Relaxed structures: PdN2

In PdN2, one Pd atom in 16 was replaced by Ru or Ta. All runs used one cell of 48 atoms, in which the atoms and the lattice relaxed.

Ru substituting for Pd in PdN2 (Pa-3), 1 in 16, relaxed in r2SCAN:
{"group": "R-3", "cell": {"a": 14.044, "c": 8.587}, "sites": [["N", "6c", 0, 0, 0.4279], ["N", "18f", 0, 0.4999, 0.572], ["N", "18f", 0.0235, 0.7974, 0.4761], ["N", "18f", 0.0239, 0.298, 0.4764], ["N", "18f", 0.0359, 0.8982, 0.1364], ["N", "18f", 0.0599, 0.191, 0.1914], ["Pd", "9e", 0, 0.5, 0], ["Pd", "18f", 0.0003, 0.7507, 0.0001], ["Pd", "18f", 0.083, 0.1666, 0.6682], ["Ru", "3a", 0, 0, 0]]}

Ru substituting for Pd in PdN2 (Pa-3), 1 in 16, relaxed in PBEsol:
{"group": "R-3", "cell": {"a": 13.721, "c": 8.428}, "sites": [["N", "6c", 0, 0, 0.4237], ["N", "18f", 0.0001, 0.5, 0.5763], ["N", "18f", 0.0252, 0.8004, 0.4746], ["N", "18f", 0.0256, 0.3009, 0.475], ["N", "18f", 0.0325, 0.8955, 0.1371], ["N", "18f", 0.0587, 0.1928, 0.1925], ["Pd", "9e", 0, 0.5, 0], ["Pd", "18f", 0.0002, 0.7506, 0.0005], ["Pd", "18f", 0.083, 0.1667, 0.6675], ["Ru", "3a", 0, 0, 0]]}

Ta substituting for Pd in PdN2 (Pa-3), 1 in 16, relaxed in r2SCAN:
48
Lattice="4.9912 -5.055 -4.9855 -4.979 -4.9752 -5.0525 4.9119 4.9197 -4.9305" pbc="T T T"
Pd 2.453 -5.079 -12.491
Pd 4.894 -2.569 -12.425
N 4.578 -4.734 -12.129
N 2.751 -2.221 -12.089
N 0.417 -7.63 -10.422
N 2.076 -4.714 -10.354
N 5.295 -2.233 -10.321
N 0.299 -2.063 -10.326
Pd 4.941 -5.095 -10.03
Pd 2.452 -2.568 -9.963
Pd 7.439 -2.563 -9.937
Pd 4.954 -0.103 -9.925
N 2.778 -5.435 -9.647
N 4.593 -2.949 -9.602
N -0.409 -2.795 -9.628
N 7.868 -0.424 -9.574
N 2.891 -0.49 -9.538
N 0.312 -5.354 -7.866
N 0.293 -0.342 -7.94
N 2.083 -2.9 -7.837
N 5.301 -0.461 -7.755
N 2.064 2.06 -7.773
N 7.028 2.04 -7.745
Pd 2.437 -5.055 -7.516
Pd 4.92 -2.618 -7.477
Pd -0.035 -2.499 -7.509
Pd 2.455 -0.072 -7.447
N 4.525 -4.802 -7.187
N -2.171 -2.169 -7.155
N -0.393 -4.656 -7.14
N 2.803 -2.208 -7.123
N 4.596 0.271 -7.062
N 2.784 2.781 -7.088
N 0.356 -2.167 -5.372
N -2.821 -4.694 -5.287
N 2.157 -4.653 -5.347
N 2.098 0.342 -5.327
Ta 5.083 -4.728 -5.182
Pd -2.472 -2.551 -4.977
Pd 2.445 -2.501 -4.977
Pd 4.934 0.002 -4.942
N -0.363 -2.876 -4.66
N 2.804 -0.37 -4.614
N 4.444 -2.942 -4.46
N 0.316 -0.423 -2.96
N 2.108 2.106 -2.821
Pd 0.002 -2.508 -2.521
Pd 2.43 -0.03 -2.471

Ta substituting for Pd in PdN2 (Pa-3), 1 in 16, relaxed in PBEsol:
48
Lattice="4.8768 -4.8985 -4.8924 -4.8745 -4.856 -4.9324 4.8342 4.8108 -4.8474" pbc="T T T"
Pd 2.416 -4.93 -12.236
Pd 4.813 -2.488 -12.171
N 4.47 -4.57 -11.869
N 2.745 -2.128 -11.836
N 2.034 -4.54 -10.17
N 0.345 -6.966 -10.143
N 5.224 -2.134 -10.122
N 0.321 -2.005 -10.136
Pd -0.026 -4.86 -9.793
Pd 2.416 -2.492 -9.765
Pd 7.294 -2.493 -9.747
Pd 4.864 -0.079 -9.739
N 2.765 -5.288 -9.432
N 4.489 -2.881 -9.389
N -0.4 -2.804 -9.414
N 7.723 -0.441 -9.368
N -0.479 -7.638 -9.322
N 2.87 -0.483 -9.34
N 0.328 -0.388 -7.779
N 0.339 -5.246 -7.708
N 2.037 -2.841 -7.701
N 5.224 -0.439 -7.655
N 2.019 2 -7.655
N 6.892 1.987 -7.643
Pd 2.393 -4.912 -7.366
Pd -0.031 -2.451 -7.352
Pd 4.839 -2.505 -7.303
Pd 2.417 -0.058 -7.306
N 4.422 -4.607 -7.055
N -0.396 -4.511 -6.96
N -2.097 -2.093 -6.975
N 2.773 -2.117 -6.955
N 4.484 0.31 -6.925
N 2.764 2.744 -6.94
N 2.092 -4.514 -5.263
N 0.349 -2.096 -5.286
N -2.779 -4.561 -5.212
N 2.038 0.352 -5.246
Ta 4.971 -4.622 -5.1
Pd -2.463 -2.454 -4.882
Pd 2.396 -2.446 -4.872
Pd -0.029 -0.039 -4.936
N -0.39 -2.833 -4.54
N 2.773 -0.391 -4.508
N 0.346 -0.435 -2.929
N 2.047 2.031 -2.782
Pd -0.007 -2.446 -2.467
Pd 2.401 -0.031 -2.434
